Relaxed point defects in Al2SnMgP4 (I-4)

Each is one defect in a periodic cell, named by the atoms that it adds and removes. Nearby atoms may have rearranged, and its site needn't be the most stable one. Unless it was free, the lattice is the bulk crystal's, which may come from another functional.

One interstitial Mg atom (Al12Mg7P24Sn6, charge +2), relaxed in r2SCAN:
49
Lattice="2.8289 -8.4866 -5.6395 2.8289 8.4866 -5.6395 8.4866 -2.8289 5.6395" pbc="T T T"
Mg 8.473 -0.008 -8.431
Al 5.643 2.824 -8.439
Al 5.64 -2.84 -8.339
P 4.241 1.519 -7.058
P 4.217 -4.15 -7.041
P 7.061 -1.528 -7.03
Al 2.829 -8.376 -5.611
Sn 5.65 -5.66 -5.615
Al 8.456 -2.826 -5.615
Sn 5.635 -0.012 -5.61
Sn 11.299 -0.01 -5.645
Al 8.483 2.792 -5.641
P 4.128 -7.062 -4.169
P 7.19 -4.253 -4.208
P 12.819 -4.25 -4.199
P 4.1 -1.441 -4.205
P 9.777 -1.421 -4.212
P 7.175 1.418 -4.207
P 4.122 4.231 -4.198
Al 8.458 -0.022 -2.862
Al 8.45 -5.662 -2.797
Mg 5.673 -2.822 -2.826
Mg 11.262 -2.817 -2.771
Al 2.828 -0.018 -2.843
Mg 5.639 2.763 -2.771
Al 8.498 5.641 -2.798
P 9.892 -10.029 -1.418
P 7.061 -6.964 -1.413
P 4.28 -4.399 -1.444
P 9.884 -4.393 -1.415
P 1.414 -1.324 -1.387
P 7.073 -1.272 -1.426
P 4.194 1.253 -1.401
P 9.865 1.294 -1.393
P 7.01 4.393 -1.445
Mg 11.298 2.816 -0.079
Al 11.3 -5.672 0.002
Sn 3.004 -2.852 0.026
Sn 8.461 -2.845 -0.025
Al 11.289 -0.138 0.021
Al 5.642 -0.017 -0.006
Sn 8.284 2.829 0.024
P 10.039 -7.118 1.406
P 6.905 -4.231 1.398
P 9.977 -1.462 1.448
P 4.394 -1.398 1.478
P 6.888 1.376 1.467
Mg 8.472 -5.673 2.628
Mg 8.474 -0.01 2.826
